Relaxed surfaces of B5Zr8N4As (P63/mmc)

Miller indices refer to the conventional cell with roughly a = 3.3 Å, c = 49.0 Å. A slab's termination, or an adsorbate's site, needn't be the most stable one. Unless it was free, the lattice is the bulk crystal's, which may come from another functional.

A (0001) slab (2 As, 10 B, 8 N and 16 Zr atoms), relaxed in r2SCAN with the first 28 atoms held:
36
Lattice="3.2738 0 0 -1.6369 2.8352 0 0 0 61.6991" pbc="T T F"
Zr 0 1.89 12.897
N 1.637 0.945 14.316
Zr 0 0 15.549
N 0 1.89 16.83
Zr 1.637 0.945 18.277
B 0 0 19.668
Zr 0 1.89 21.059
N 1.637 0.945 22.506
Zr 0 0 23.787
N 0 1.89 25.02
Zr 1.637 0.945 26.438
B 0 0 28.156
B 0 1.89 28.206
Zr 1.637 0.945 29.864
As 0 0 31.836
Zr 1.637 0.945 33.808
B 0 0 35.516
B 0 1.89 35.465
Zr 1.637 0.945 37.233
N 0 1.89 38.651
Zr 0 0 39.885
N 1.637 0.945 41.165
Zr 0 1.89 42.612
B 0 0 44.003
Zr 1.637 0.945 45.394
N 0 1.89 46.841
Zr 0 0 48.122
N 1.637 0.945 49.356
As 0 0 7.278
Zr 0 1.89 9.49
B 1.637 0.945 11.133
B 0 0 11.182
Zr 0 1.89 50.785
B 0 0 52.516
B 1.637 0.945 52.533
Zr 0 1.89 54.163

A (0001) slab (8 As, 40 B, 32 N and 64 Zr atoms), relaxed in r2SCAN:
144
Lattice="5.6704 0 0 0 6.5477 0 0 0 63.6711" pbc="T T F"
As 1.039 1.868 7.373
As 5.577 6.332 7.364
Zr 1.864 0.045 9.462
Zr 4.729 1.65 9.451
Zr 1.874 3.274 9.489
Zr 4.721 4.966 9.493
B 3.771 0.033 11.117
B 0.934 1.662 11.135
B 2.826 1.66 11.134
B 3.767 3.297 11.113
B 5.654 3.295 11.131
B 0.934 4.944 11.118
B 2.823 4.942 11.132
B 5.659 0.029 11.155
Zr 1.883 0.025 12.867
Zr 4.712 1.669 12.867
Zr 1.879 3.302 12.865
Zr 4.71 4.935 12.865
N 3.769 0.028 14.299
N 0.934 1.665 14.301
N 3.764 3.301 14.297
N 0.932 4.941 14.299
Zr 5.656 0.027 15.531
Zr 2.821 1.665 15.532
Zr 5.657 3.301 15.53
Zr 2.821 4.938 15.532
N 1.877 0.029 16.799
N 4.713 1.666 16.801
N 1.877 3.304 16.8
N 4.712 4.939 16.8
Zr 3.765 0.029 18.254
Zr 0.929 1.666 18.254
Zr 3.765 3.303 18.254
Zr 0.929 4.94 18.254
B 5.655 0.029 19.642
B 2.82 1.666 19.642
B 5.655 3.303 19.643
B 2.82 4.94 19.643
Zr 1.876 0.029 21.031
Zr 4.711 1.666 21.031
Zr 1.876 3.303 21.031
Zr 4.711 4.94 21.031
N 3.763 0.029 22.481
N 0.928 1.666 22.482
N 3.763 3.303 22.481
N 0.928 4.94 22.482
Zr 5.655 0.029 23.757
Zr 2.819 1.666 23.757
Zr 5.655 3.303 23.757
Zr 2.82 4.94 23.757
N 1.873 0.029 24.994
N 4.709 1.666 24.994
N 1.873 3.303 24.994
N 4.709 4.94 24.994
Zr 3.763 0.029 26.413
Zr 0.927 1.666 26.413
Zr 3.763 3.303 26.413
Zr 0.927 4.94 26.413
B 5.652 0.029 28.129
B 2.817 1.666 28.129
B 5.652 3.303 28.129
B 2.817 4.94 28.129
B 1.873 0.029 28.181
B 4.708 1.666 28.181
B 1.873 3.303 28.181
B 4.708 4.94 28.181
Zr 3.762 0.029 29.838
Zr 0.927 1.666 29.838
Zr 3.762 3.303 29.838
Zr 0.927 4.94 29.838
As 5.652 0.029 31.808
As 2.816 1.665 31.808
As 5.653 3.302 31.808
As 2.816 4.94 31.808
Zr 3.761 0.029 33.778
Zr 0.926 1.666 33.778
Zr 3.761 3.303 33.777
Zr 0.926 4.939 33.778
B 1.872 0.029 35.435
B 4.707 1.666 35.435
B 1.872 3.302 35.435
B 4.707 4.939 35.435
B 5.651 0.029 35.487
B 2.816 1.666 35.487
B 5.651 3.302 35.487
B 2.816 4.939 35.487
Zr 3.761 0.029 37.203
Zr 0.926 1.665 37.203
Zr 3.761 3.302 37.203
Zr 0.926 4.939 37.203
N 1.872 0.028 38.622
N 4.707 1.665 38.622
N 1.872 3.302 38.622
N 4.707 4.939 38.622
Zr 5.653 0.028 39.859
Zr 2.818 1.665 39.858
Zr 5.653 3.302 39.859
Zr 2.818 4.939 39.858
N 3.762 0.028 41.134
N 0.926 1.665 41.134
N 3.762 3.302 41.134
N 0.926 4.939 41.134
Zr 1.875 0.028 42.585
Zr 4.71 1.665 42.584
Zr 1.874 3.302 42.585
Zr 4.709 4.939 42.585
B 5.654 0.028 43.973
B 2.818 1.665 43.973
B 5.654 3.301 43.973
B 2.818 4.938 43.973
Zr 3.763 0.027 45.361
Zr 0.928 1.664 45.362
Zr 3.763 3.301 45.361
Zr 0.928 4.938 45.361
N 1.876 0.027 46.814
N 4.71 1.664 46.816
N 1.875 3.3 46.815
N 4.711 4.937 46.816
Zr 5.654 0.026 48.083
Zr 2.82 1.662 48.086
Zr 5.654 3.299 48.083
Zr 2.818 4.936 48.084
N 3.767 0.025 49.315
N 0.927 1.662 49.319
N 3.765 3.302 49.317
N 0.932 4.936 49.316
Zr 1.874 0.029 50.748
Zr 4.716 4.933 50.748
Zr 4.712 1.663 50.751
Zr 1.872 3.296 50.75
B 3.766 0.023 52.48
B 5.659 0.02 52.481
B 0.929 1.658 52.503
B 2.816 1.656 52.485
B 3.767 3.305 52.498
B 5.656 3.303 52.484
B 0.933 4.941 52.499
B 2.822 4.938 52.46
Zr 4.706 1.634 54.126
Zr 1.883 3.327 54.123
Zr 1.891 0.011 54.165
Zr 4.697 4.954 54.154
As 3.872 0.23 56.243
As 2.741 4.694 56.251
